Relaxed structures from a DFT study of an adlayer of CH3O on Mo/N-terminated β-Mo2N(001)

They can include metastable forms and reference structures, such as a clean host or a free molecule. Learned potentials proposed many of the starting structures, and made any amorphous part.

A slab (C12H36Mo72N36O12), relaxed in rev-vdW-DF2 with the first 72 atoms held:
168
Lattice="12.0037 0 0 -3.0009 9.0027 0 0 0 27.5" pbc="T T F"
Mo 1.511 1.5 6
Mo 7.512 1.5 6
Mo -1.49 4.501 6
Mo 4.511 4.501 6
Mo 1.51 7.502 6
Mo 7.512 7.502 6
N 0.01 0 6.094
N 6.012 0 6.094
N 3.011 3.001 6.094
N 9.013 3.001 6.094
N 0.01 6.002 6.094
N 6.012 6.002 6.094
Mo 4.511 1.5 6.189
Mo 10.513 1.5 6.189
Mo 1.511 4.501 6.189
Mo 7.512 4.501 6.189
Mo -1.49 7.502 6.189
Mo 4.511 7.502 6.189
Mo 3.011 0 7.997
Mo 9.013 0 7.997
Mo 0.01 3.001 7.997
Mo 6.012 3.001 7.997
Mo 3.011 6.002 7.997
Mo 9.013 6.002 7.997
N 1.511 1.5 8.091
N 7.512 1.5 8.091
N -1.49 4.501 8.091
N 4.511 4.501 8.091
N 1.51 7.502 8.091
N 7.512 7.502 8.091
Mo 0.01 0 8.185
Mo 6.012 0 8.185
Mo 3.011 3.001 8.185
Mo 9.013 3.001 8.185
Mo 0.01 6.002 8.185
Mo 6.012 6.002 8.185
Mo 4.511 1.5 9.993
Mo 10.513 1.5 9.993
Mo 1.511 4.501 9.993
Mo 7.512 4.501 9.993
Mo -1.49 7.502 9.993
Mo 4.511 7.502 9.993
N 3.011 0 10.088
N 9.013 0 10.088
N 0.01 3.001 10.088
N 6.012 3.001 10.088
N 3.011 6.002 10.088
N 9.013 6.002 10.088
Mo 1.511 1.5 10.182
Mo 7.512 1.5 10.182
Mo -1.49 4.501 10.182
Mo 4.511 4.501 10.182
Mo 1.51 7.502 10.182
Mo 7.512 7.502 10.182
Mo 0.01 0 11.99
Mo 6.012 0 11.99
Mo 3.011 3.001 11.99
Mo 9.013 3.001 11.99
Mo 0.01 6.002 11.99
Mo 6.012 6.002 11.99
N 4.511 1.5 12.084
N 10.513 1.5 12.084
N 1.511 4.501 12.084
N 7.512 4.501 12.084
N -1.49 7.502 12.084
N 4.511 7.502 12.084
Mo 3.011 0 12.178
Mo 9.013 0 12.178
Mo 0.01 3.001 12.178
Mo 6.012 3.001 12.178
Mo 3.011 6.002 12.178
Mo 9.013 6.002 12.178
Mo 1.496 1.508 14.01
Mo 7.498 1.509 14.01
N 3.013 2.997 14.03
N 9.014 2.997 14.03
Mo -1.498 4.511 14.01
Mo 4.503 4.511 14.011
N 0.011 6.001 14.032
N 6.013 6.001 14.032
Mo 1.505 7.509 14.02
Mo 7.507 7.509 14.02
N 0.013 -0.001 14.057
N 6.015 -0.001 14.057
Mo 1.532 4.484 14.249
Mo 7.534 4.483 14.249
Mo 4.521 1.492 14.251
Mo 10.523 1.492 14.251
Mo -1.485 7.491 14.254
Mo 4.517 7.491 14.254
Mo 0.036 2.983 15.982
Mo 6.038 2.984 15.983
Mo 3.053 5.992 15.979
Mo 9.055 5.991 15.979
Mo -0.004 8.985 15.958
Mo 5.999 8.985 15.958
N 1.505 1.494 16.085
N 7.506 1.494 16.085
Mo 3.053 2.968 16.129
Mo 9.054 2.967 16.129
N -1.475 4.496 16.088
N 4.527 4.497 16.089
Mo 0.074 5.957 16.118
Mo 6.075 5.957 16.118
N 1.507 7.497 16.102
N 7.509 7.497 16.101
Mo 2.995 8.974 16.165
Mo 8.997 8.974 16.165
O 2.824 0.039 17.883
O 8.824 0.037 17.883
O 0.056 3.033 17.918
O 6.058 3.034 17.918
O 3.088 6.058 17.916
O 9.09 6.057 17.915
O 3.14 2.918 18.005
O 9.142 2.918 18.005
O 0.248 5.807 17.962
O 6.249 5.809 17.963
O 2.972 8.936 18.049
O 8.975 8.934 18.048
H 1.348 1.579 18.596
H 7.349 1.58 18.598
H -1.542 4.659 18.558
H 4.459 4.659 18.56
H 1.17 7.746 18.711
H 7.172 7.747 18.712
H 4.375 1.537 18.847
H 10.376 1.536 18.846
H 1.579 4.662 18.942
H 7.579 4.663 18.941
C 3.809 5.445 18.946
C 9.812 5.444 18.945
C 0.719 2.389 18.968
C 6.721 2.391 18.969
C 0.248 8.269 18.957
C 6.25 8.27 18.958
C 3.698 2.337 19.146
C 9.7 2.337 19.145
C 0.775 5.357 19.164
C 6.776 5.358 19.164
H -0.513 7.529 19.218
H 5.489 7.531 19.223
C -2.852 8.619 19.401
C 3.15 8.62 19.401
H 1.344 3.092 19.526
H 7.347 3.094 19.526
H -1.586 6.19 19.477
H 4.416 6.192 19.476
H 3.012 7.548 19.562
H 9.014 7.546 19.562
H -0.011 2.005 19.691
H 5.991 2.008 19.693
H 4.245 3.093 19.729
H 10.249 3.092 19.728
H 3.128 5.01 19.698
H 9.13 5.008 19.696
H -1.856 8.921 19.742
H 4.145 8.924 19.742
H 2.91 1.92 19.793
H 8.912 1.92 19.792
H 0.007 4.843 19.764
H 6.008 4.845 19.764
H 1.18 6.191 19.761
H 7.182 6.192 19.761
H 0.404 8.913 19.843
H 6.407 8.915 19.843
H 5.415 0.15 20.022
H 11.417 0.149 20.021

A slab (C13H39Mo72N36O13), relaxed in rev-vdW-DF2 with the first 72 atoms held:
173
Lattice="12.0037 0 0 -3.0009 9.0027 0 0 0 27.5" pbc="T T F"
Mo 1.511 1.5 6
Mo 7.512 1.5 6
Mo -1.49 4.501 6
Mo 4.511 4.501 6
Mo 1.51 7.502 6
Mo 7.512 7.502 6
N 0.01 0 6.094
N 6.012 0 6.094
N 3.011 3.001 6.094
N 9.013 3.001 6.094
N 0.01 6.002 6.094
N 6.012 6.002 6.094
Mo 4.511 1.5 6.189
Mo 10.513 1.5 6.189
Mo 1.511 4.501 6.189
Mo 7.512 4.501 6.189
Mo -1.49 7.502 6.189
Mo 4.511 7.502 6.189
Mo 3.011 0 7.997
Mo 9.013 0 7.997
Mo 0.01 3.001 7.997
Mo 6.012 3.001 7.997
Mo 3.011 6.002 7.997
Mo 9.013 6.002 7.997
N 1.511 1.5 8.091
N 7.512 1.5 8.091
N -1.49 4.501 8.091
N 4.511 4.501 8.091
N 1.51 7.502 8.091
N 7.512 7.502 8.091
Mo 0.01 0 8.185
Mo 6.012 0 8.185
Mo 3.011 3.001 8.185
Mo 9.013 3.001 8.185
Mo 0.01 6.002 8.185
Mo 6.012 6.002 8.185
Mo 4.511 1.5 9.993
Mo 10.513 1.5 9.993
Mo 1.511 4.501 9.993
Mo 7.512 4.501 9.993
Mo -1.49 7.502 9.993
Mo 4.511 7.502 9.993
N 3.011 0 10.088
N 9.013 0 10.088
N 0.01 3.001 10.088
N 6.012 3.001 10.088
N 3.011 6.002 10.088
N 9.013 6.002 10.088
Mo 1.511 1.5 10.182
Mo 7.512 1.5 10.182
Mo -1.49 4.501 10.182
Mo 4.511 4.501 10.182
Mo 1.51 7.502 10.182
Mo 7.512 7.502 10.182
Mo 0.01 0 11.99
Mo 6.012 0 11.99
Mo 3.011 3.001 11.99
Mo 9.013 3.001 11.99
Mo 0.01 6.002 11.99
Mo 6.012 6.002 11.99
N 4.511 1.5 12.084
N 10.513 1.5 12.084
N 1.511 4.501 12.084
N 7.512 4.501 12.084
N -1.49 7.502 12.084
N 4.511 7.502 12.084
Mo 3.011 0 12.178
Mo 9.013 0 12.178
Mo 0.01 3.001 12.178
Mo 6.012 3.001 12.178
Mo 3.011 6.002 12.178
Mo 9.013 6.002 12.178
N 6.029 0.02 14.004
N 3.011 3.004 14.007
N 9.019 3.018 14.048
Mo -1.496 4.5 13.956
N 0.086 6.038 14.024
Mo 1.588 7.426 14.047
Mo 7.538 7.449 13.958
Mo 1.54 1.481 14.101
Mo 7.498 1.496 14.068
Mo 4.545 4.476 14.062
N 5.974 6.045 14.071
N -2.978 8.993 14.054
Mo 10.514 1.469 14.225
Mo 7.489 4.45 14.219
Mo 1.434 4.46 14.236
Mo -1.595 7.444 14.165
Mo 4.548 1.549 14.274
Mo 4.363 7.399 14.363
N 2.717 7.186 15.761
Mo 9.096 0.012 15.905
Mo 0.088 3.026 15.928
N 10.451 4.322 15.979
Mo 8.976 5.931 16.013
N 7.553 7.519 16.011
Mo 5.895 0.197 16.089
Mo 8.975 2.907 16.145
Mo 3.02 3.047 16.076
Mo 6.18 3.012 16.084
N 4.684 4.353 16.129
Mo -0.436 6.025 16.05
Mo 6.082 5.977 16.135
Mo 0.003 0.04 16.167
N 7.534 1.379 16.172
N 1.548 1.519 16.224
Mo 3.357 5.68 16.765
O 0.149 7.777 16.932
Mo 3.414 0.764 17.189
O 7.592 5.497 17.549
O -1.749 6.22 17.687
O -0.032 3.264 17.848
H 0.631 5.946 17.835
O 9.279 0.053 17.851
O 11.989 0.004 18.048
O 3.476 2.589 17.999
O 9.216 2.865 18.01
O 6.194 3.041 18.043
O 4.949 6.264 17.956
C 0.659 7.054 18.031
O 5.231 0.323 18.071
H 1.713 7.283 18.141
H 4.419 8.395 18.293
H 7.004 7.275 18.444
H 7.635 1.145 18.458
O 2.557 5.305 18.534
C 8.12 0.174 18.605
C 7.658 6.422 18.632
H 1.175 1.835 18.733
H 8.657 6.817 18.694
C 0.808 2.854 18.882
H 1.657 3.527 18.909
H -0.816 4.804 18.87
C -1.655 5.507 18.916
H 0.09 7.274 18.937
H 10.483 1.647 19.018
O 2.634 0.326 19.058
H 7.707 3.934 19.131
H 9.439 4.931 19.094
C 9.774 2.446 19.218
C 3.846 2.938 19.312
C 6.807 3.328 19.256
H 4.239 3.951 19.299
C 5.484 0.026 19.439
C 4.964 6.319 19.38
C 8.805 8.879 19.424
H 3.202 8.214 19.535
H 7.407 5.91 19.571
H 8.35 0.043 19.681
H 4.606 2.248 19.674
H 10.283 3.272 19.73
H -1.516 6.223 19.749
H 5.679 7.061 19.734
H 7.762 8.62 19.661
H 7.089 2.405 19.794
H 0.268 2.923 19.849
H 5.234 5.353 19.823
C 2.101 5.518 19.844
H 3.985 6.61 19.751
H -2.527 8.108 19.828
H 0.037 0.814 19.939
H 8.992 2.075 19.899
H 6.12 3.865 19.933
H 1.556 8.719 19.913
H 5.897 0.898 19.967
H 2.978 2.894 19.98
H 1.06 5.169 19.958
H 2.112 6.579 20.141
C 2.58 0.481 20.442
H 2.715 4.964 20.577
H 1.774 1.171 20.761
H 3.505 0.873 20.907
H -0.626 8.506 20.933

A slab (C13H39Mo72N36O13), relaxed in rev-vdW-DF2 with the first 72 atoms held:
173
Lattice="12.0037 0 0 -3.0009 9.0027 0 0 0 27.5" pbc="T T F"
Mo 1.511 1.5 6
Mo 7.512 1.5 6
Mo -1.49 4.501 6
Mo 4.511 4.501 6
Mo 1.51 7.502 6
Mo 7.512 7.502 6
N 0.01 0 6.094
N 6.012 0 6.094
N 3.011 3.001 6.094
N 9.013 3.001 6.094
N 0.01 6.002 6.094
N 6.012 6.002 6.094
Mo 4.511 1.5 6.189
Mo 10.513 1.5 6.189
Mo 1.511 4.501 6.189
Mo 7.512 4.501 6.189
Mo -1.49 7.502 6.189
Mo 4.511 7.502 6.189
Mo 3.011 0 7.997
Mo 9.013 0 7.997
Mo 0.01 3.001 7.997
Mo 6.012 3.001 7.997
Mo 3.011 6.002 7.997
Mo 9.013 6.002 7.997
N 1.511 1.5 8.091
N 7.512 1.5 8.091
N -1.49 4.501 8.091
N 4.511 4.501 8.091
N 1.51 7.502 8.091
N 7.512 7.502 8.091
Mo 0.01 0 8.185
Mo 6.012 0 8.185
Mo 3.011 3.001 8.185
Mo 9.013 3.001 8.185
Mo 0.01 6.002 8.185
Mo 6.012 6.002 8.185
Mo 4.511 1.5 9.993
Mo 10.513 1.5 9.993
Mo 1.511 4.501 9.993
Mo 7.512 4.501 9.993
Mo -1.49 7.502 9.993
Mo 4.511 7.502 9.993
N 3.011 0 10.088
N 9.013 0 10.088
N 0.01 3.001 10.088
N 6.012 3.001 10.088
N 3.011 6.002 10.088
N 9.013 6.002 10.088
Mo 1.511 1.5 10.182
Mo 7.512 1.5 10.182
Mo -1.49 4.501 10.182
Mo 4.511 4.501 10.182
Mo 1.51 7.502 10.182
Mo 7.512 7.502 10.182
Mo 0.01 0 11.99
Mo 6.012 0 11.99
Mo 3.011 3.001 11.99
Mo 9.013 3.001 11.99
Mo 0.01 6.002 11.99
Mo 6.012 6.002 11.99
N 4.511 1.5 12.084
N 10.513 1.5 12.084
N 1.511 4.501 12.084
N 7.512 4.501 12.084
N -1.49 7.502 12.084
N 4.511 7.502 12.084
Mo 3.011 0 12.178
Mo 9.013 0 12.178
Mo 0.01 3.001 12.178
Mo 6.012 3.001 12.178
Mo 3.011 6.002 12.178
Mo 9.013 6.002 12.178
N 6.034 0.022 14.007
N 3.005 3.004 13.998
Mo 4.533 4.482 14.049
Mo 10.496 4.501 13.97
N 0.082 6.043 14.03
Mo 1.59 7.427 14.034
Mo 7.534 7.449 13.957
N -2.982 8.996 14.049
Mo 1.538 1.476 14.076
Mo 7.512 1.488 14.089
N 9.022 3.015 14.065
N 5.974 6.044 14.07
Mo 10.516 1.466 14.234
Mo 1.413 4.448 14.231
Mo 7.495 4.442 14.225
Mo -1.598 7.442 14.164
Mo 4.551 1.55 14.269
Mo 4.363 7.398 14.366
N 2.703 7.181 15.756
Mo 9.1 0.007 15.923
Mo 0.132 3.098 15.922
N 10.447 4.312 16.007
Mo 8.97 5.927 16.027
N 7.542 7.504 16.013
Mo 5.893 0.188 16.095
Mo 3.033 3.028 16.066
Mo 6.166 3.003 16.059
N 4.681 4.346 16.113
Mo -0.46 6.029 16.058
Mo 6.077 5.96 16.131
Mo 0.015 0.002 16.158
N 7.528 1.371 16.198
N 1.523 1.521 16.201
Mo 8.998 2.87 16.179
Mo 3.357 5.676 16.746
O 0.132 7.773 16.942
Mo 3.403 0.757 17.193
O 7.575 5.467 17.547
O -1.775 6.204 17.71
O 0.448 3.636 17.791
O 9.283 0.045 17.876
H 0.596 5.951 17.871
O 3.398 2.594 17.99
O 6.081 2.968 18.009
O 4.934 6.225 17.966
O 9.033 8.879 18.031
O 5.212 0.308 18.073
O 9.286 2.815 18.067
C 0.617 7.056 18.061
H 1.667 7.293 18.191
H 4.403 8.411 18.282
H 7.638 1.153 18.487
O 2.555 5.324 18.479
H 6.996 7.241 18.461
C 8.114 0.173 18.618
H -0.381 1.976 18.622
H 1.374 2.028 18.718
C 7.605 6.356 18.66
C 0.467 2.638 18.773
H -0.851 4.71 18.798
H 8.614 6.7 18.804
C -1.67 5.43 18.901
H 0.024 7.287 18.948
H 7.622 3.856 19.039
O 2.627 0.346 19.073
H 9.41 4.881 19.085
C 6.66 3.37 19.201
C 3.675 2.973 19.314
H 4.105 3.969 19.301
H 10.024 1.474 19.437
C 9.567 2.466 19.395
C 4.855 6.361 19.381
C 8.874 8.784 19.408
C 5.443 0.079 19.458
H 7.273 5.827 19.564
H 3.272 8.394 19.611
H 8.33 0.024 19.694
H 3.889 6.776 19.663
H 7.829 8.552 19.666
H 4.383 2.277 19.759
H 0.385 3.09 19.783
H 6.014 4.07 19.753
H 1.065 4.929 19.839
C 2.041 5.436 19.772
H -1.478 6.103 19.759
H 5.63 7.032 19.752
H -2.468 8.006 19.817
H 0.137 0.719 19.907
H 6.803 2.502 19.873
H 2.748 2.977 19.9
H 10.251 3.19 19.857
H 4.97 5.399 19.896
H 1.553 8.638 19.902
H 5.686 1.014 19.98
H 8.656 2.442 20.006
H 1.889 6.486 20.076
C 2.589 0.471 20.46
H 2.711 4.983 20.522
H 1.778 1.146 20.8
H 3.512 0.867 20.924
H -0.599 8.485 20.937

A slab (C13H39Mo72N36O13), relaxed in rev-vdW-DF2 with the first 72 atoms held:
173
Lattice="12.0037 0 0 -3.0009 9.0027 0 0 0 27.5" pbc="T T F"
Mo 1.511 1.5 6
Mo 7.512 1.5 6
Mo -1.49 4.501 6
Mo 4.511 4.501 6
Mo 1.51 7.502 6
Mo 7.512 7.502 6
N 0.01 0 6.094
N 6.012 0 6.094
N 3.011 3.001 6.094
N 9.013 3.001 6.094
N 0.01 6.002 6.094
N 6.012 6.002 6.094
Mo 4.511 1.5 6.189
Mo 10.513 1.5 6.189
Mo 1.511 4.501 6.189
Mo 7.512 4.501 6.189
Mo -1.49 7.502 6.189
Mo 4.511 7.502 6.189
Mo 3.011 0 7.997
Mo 9.013 0 7.997
Mo 0.01 3.001 7.997
Mo 6.012 3.001 7.997
Mo 3.011 6.002 7.997
Mo 9.013 6.002 7.997
N 1.511 1.5 8.091
N 7.512 1.5 8.091
N -1.49 4.501 8.091
N 4.511 4.501 8.091
N 1.51 7.502 8.091
N 7.512 7.502 8.091
Mo 0.01 0 8.185
Mo 6.012 0 8.185
Mo 3.011 3.001 8.185
Mo 9.013 3.001 8.185
Mo 0.01 6.002 8.185
Mo 6.012 6.002 8.185
Mo 4.511 1.5 9.993
Mo 10.513 1.5 9.993
Mo 1.511 4.501 9.993
Mo 7.512 4.501 9.993
Mo -1.49 7.502 9.993
Mo 4.511 7.502 9.993
N 3.011 0 10.088
N 9.013 0 10.088
N 0.01 3.001 10.088
N 6.012 3.001 10.088
N 3.011 6.002 10.088
N 9.013 6.002 10.088
Mo 1.511 1.5 10.182
Mo 7.512 1.5 10.182
Mo -1.49 4.501 10.182
Mo 4.511 4.501 10.182
Mo 1.51 7.502 10.182
Mo 7.512 7.502 10.182
Mo 0.01 0 11.99
Mo 6.012 0 11.99
Mo 3.011 3.001 11.99
Mo 9.013 3.001 11.99
Mo 0.01 6.002 11.99
Mo 6.012 6.002 11.99
N 4.511 1.5 12.084
N 10.513 1.5 12.084
N 1.511 4.501 12.084
N 7.512 4.501 12.084
N -1.49 7.502 12.084
N 4.511 7.502 12.084
Mo 3.011 0 12.178
Mo 9.013 0 12.178
Mo 0.01 3.001 12.178
Mo 6.012 3.001 12.178
Mo 3.011 6.002 12.178
Mo 9.013 6.002 12.178
Mo 1.506 1.49 13.911
Mo 7.486 1.501 13.924
Mo 1.505 7.489 13.907
Mo 7.528 7.474 13.919
N 3.002 3.008 14.036
N 9.007 3.008 14.028
N 6.015 -0.001 14.145
Mo -1.501 4.517 14.086
Mo 4.52 4.493 14.067
N 0.005 6.019 14.112
N 6.018 6.012 14.124
N 0.002 0.014 14.18
Mo 4.509 1.501 14.226
Mo 10.491 1.476 14.235
Mo 7.447 4.445 14.206
Mo -1.52 7.537 14.186
Mo 1.507 4.497 14.255
Mo 4.463 7.447 14.262
Mo 3.1 0.053 15.811
Mo 9.123 0.069 15.832
Mo 0.029 2.999 15.947
Mo 2.994 6.038 15.918
Mo 8.973 5.983 15.896
N 1.446 7.433 15.949
N 1.507 1.446 15.967
N 7.482 1.425 15.98
Mo 6.015 2.962 16.003
N 7.508 7.502 15.96
Mo 3.012 2.96 16.123
Mo 8.96 2.982 16.106
N 10.446 4.42 16.199
N 4.466 4.458 16.168
Mo -0.199 6.021 16.219
Mo 5.896 0.008 16.292
Mo 6 5.864 16.286
Mo 11.934 0.154 16.436
O -1.842 7.11 17.241
O 4.218 0.445 17.534
O 7.856 5.391 17.5
O 10.144 0.436 17.595
O 0.294 3.179 17.839
O 2.927 6.306 17.823
O 6.106 2.912 17.926
O 2.965 2.681 17.971
O 8.842 2.784 17.964
O 3.736 8.854 18.042
O 0.217 5.788 18.14
O 5.529 6.156 18.134
O 0.631 0.405 18.291
H 1.128 7.605 18.432
H 2.075 4.588 18.477
H 7.293 7.579 18.477
H -0.372 8.602 18.485
H 3.849 4.657 18.58
C -2.067 6.835 18.608
H 5.715 8.367 18.558
C 6.79 8.537 18.628
C 0.722 8.607 18.566
H 10.609 3.974 18.712
C 2.926 5.228 18.697
H 10.795 2.202 18.765
C -0.679 3.15 18.831
H 10.038 5.769 18.781
H 7.798 1.349 18.933
C 7.866 5.036 18.862
H 8.934 7.159 18.86
H 7.048 4.344 19.029
H 4.809 1.844 19.082
C 8.504 2.147 19.148
C 5.463 2.713 19.137
H 8.803 4.54 19.118
H -1.357 7.367 19.24
C 2.576 2.51 19.293
H 1.495 2.57 19.372
H 4.858 3.583 19.42
C 3.448 8.67 19.407
C 0.309 5.722 19.533
H 7.762 5.903 19.524
C 5.419 6.206 19.524
H 9.394 1.736 19.646
H 2.913 7.727 19.575
H 0.993 8.999 19.559
H 7.035 8.953 19.613
C 0.438 0.407 19.68
H 2.905 1.537 19.67
H 2.851 5.588 19.739
H 5.853 0.486 19.821
H -0.214 3.239 19.829
H 4.457 6.62 19.819
H 6.199 2.558 19.946
H 8.063 2.858 19.861
H 3.027 3.278 19.947
H 0.9 4.86 19.862
H 5.51 5.211 19.985
H -0.667 5.63 20.037
H 0.801 6.622 19.952
H 6.197 6.834 19.991
H 8.866 8.547 20.047
H 4.391 8.647 19.979
H -0.069 1.304 20.056
H 1.419 0.349 20.187

A slab (C13H39Mo72N36O13), relaxed in rev-vdW-DF2 with the first 72 atoms held:
173
Lattice="12.0037 0 0 -3.0009 9.0027 0 0 0 27.5" pbc="T T F"
Mo 1.511 1.5 6
Mo 7.512 1.5 6
Mo -1.49 4.501 6
Mo 4.511 4.501 6
Mo 1.51 7.502 6
Mo 7.512 7.502 6
N 0.01 0 6.094
N 6.012 0 6.094
N 3.011 3.001 6.094
N 9.013 3.001 6.094
N 0.01 6.002 6.094
N 6.012 6.002 6.094
Mo 4.511 1.5 6.189
Mo 10.513 1.5 6.189
Mo 1.511 4.501 6.189
Mo 7.512 4.501 6.189
Mo -1.49 7.502 6.189
Mo 4.511 7.502 6.189
Mo 3.011 0 7.997
Mo 9.013 0 7.997
Mo 0.01 3.001 7.997
Mo 6.012 3.001 7.997
Mo 3.011 6.002 7.997
Mo 9.013 6.002 7.997
N 1.511 1.5 8.091
N 7.512 1.5 8.091
N -1.49 4.501 8.091
N 4.511 4.501 8.091
N 1.51 7.502 8.091
N 7.512 7.502 8.091
Mo 0.01 0 8.185
Mo 6.012 0 8.185
Mo 3.011 3.001 8.185
Mo 9.013 3.001 8.185
Mo 0.01 6.002 8.185
Mo 6.012 6.002 8.185
Mo 4.511 1.5 9.993
Mo 10.513 1.5 9.993
Mo 1.511 4.501 9.993
Mo 7.512 4.501 9.993
Mo -1.49 7.502 9.993
Mo 4.511 7.502 9.993
N 3.011 0 10.088
N 9.013 0 10.088
N 0.01 3.001 10.088
N 6.012 3.001 10.088
N 3.011 6.002 10.088
N 9.013 6.002 10.088
Mo 1.511 1.5 10.182
Mo 7.512 1.5 10.182
Mo -1.49 4.501 10.182
Mo 4.511 4.501 10.182
Mo 1.51 7.502 10.182
Mo 7.512 7.502 10.182
Mo 0.01 0 11.99
Mo 6.012 0 11.99
Mo 3.011 3.001 11.99
Mo 9.013 3.001 11.99
Mo 0.01 6.002 11.99
Mo 6.012 6.002 11.99
N 4.511 1.5 12.084
N 10.513 1.5 12.084
N 1.511 4.501 12.084
N 7.512 4.501 12.084
N -1.49 7.502 12.084
N 4.511 7.502 12.084
Mo 3.011 0 12.178
Mo 9.013 0 12.178
Mo 0.01 3.001 12.178
Mo 6.012 3.001 12.178
Mo 3.011 6.002 12.178
Mo 9.013 6.002 12.178
Mo 1.506 1.49 13.911
Mo 7.486 1.501 13.926
Mo 1.506 7.489 13.907
Mo 7.528 7.474 13.919
N 3.001 3.009 14.035
N 9.006 3.008 14.027
N 6.013 0 14.144
Mo -1.501 4.516 14.085
Mo 4.519 4.493 14.062
N 0.004 6.019 14.112
N 6.017 6.012 14.124
N 0.001 0.014 14.18
Mo 4.509 1.502 14.226
Mo 10.491 1.476 14.235
Mo 7.445 4.445 14.206
Mo -1.52 7.538 14.187
Mo 1.507 4.498 14.255
Mo 4.463 7.45 14.261
Mo 3.1 0.052 15.811
Mo 9.123 0.068 15.831
Mo 0.029 2.999 15.949
Mo 2.995 6.038 15.917
Mo 8.974 5.982 15.896
N 1.448 7.434 15.95
N 1.508 1.447 15.968
N 7.483 1.426 15.983
Mo 6.014 2.963 16.003
N 7.509 7.502 15.96
Mo 3.013 2.96 16.121
Mo 8.962 2.982 16.105
N 10.448 4.42 16.197
N 4.469 4.46 16.163
Mo -0.194 6.022 16.218
Mo 5.899 0.011 16.292
Mo 6.004 5.868 16.287
Mo 11.937 0.155 16.435
O -1.84 7.109 17.239
O 4.219 0.445 17.533
O 7.859 5.394 17.503
O 10.145 0.435 17.593
O 0.292 3.178 17.84
O 2.93 6.304 17.822
O 6.107 2.922 17.926
O 2.968 2.682 17.969
O 8.846 2.788 17.963
O 3.736 8.853 18.044
O 0.22 5.789 18.139
O 5.532 6.156 18.133
O 0.63 0.401 18.292
H 1.145 7.605 18.433
H 2.076 4.587 18.475
H 7.296 7.578 18.475
H -0.364 8.589 18.485
H 3.851 4.654 18.578
C -2.065 6.834 18.606
H 5.719 8.367 18.56
C 6.795 8.536 18.627
C 0.731 8.603 18.566
H 10.611 3.974 18.72
C 2.928 5.226 18.696
H 10.796 2.203 18.772
C -0.677 3.149 18.836
H 10.04 5.768 18.779
H 7.793 1.352 18.921
C 7.869 5.037 18.864
H 8.936 7.158 18.859
H 7.049 4.347 19.029
H 4.815 1.84 19.076
C 8.503 2.146 19.143
C 5.465 2.713 19.136
H 8.803 4.54 19.123
H -1.355 7.366 19.238
C 2.578 2.508 19.291
H 1.497 2.564 19.368
H 4.856 3.577 19.423
C 3.452 8.669 19.41
C 0.313 5.724 19.532
H 7.764 5.905 19.526
C 5.42 6.205 19.524
H 9.389 1.728 19.64
H 2.92 7.725 19.579
H 0.997 8.999 19.558
H 7.043 8.951 19.612
C 0.443 0.405 19.681
H 2.91 1.535 19.666
H 2.854 5.585 19.739
H 5.857 0.484 19.826
H -0.208 3.239 19.832
H 4.457 6.619 19.818
H 6.202 2.557 19.944
H 8.063 2.855 19.859
H 3.025 3.276 19.946
H 0.901 4.861 19.861
H 0.807 6.622 19.949
H 5.51 5.21 19.983
H -0.663 5.635 20.036
H 6.198 6.832 19.991
H 4.397 8.648 19.979
H -0.064 1.302 20.058
H 8.873 8.544 20.051
H 1.426 0.349 20.185
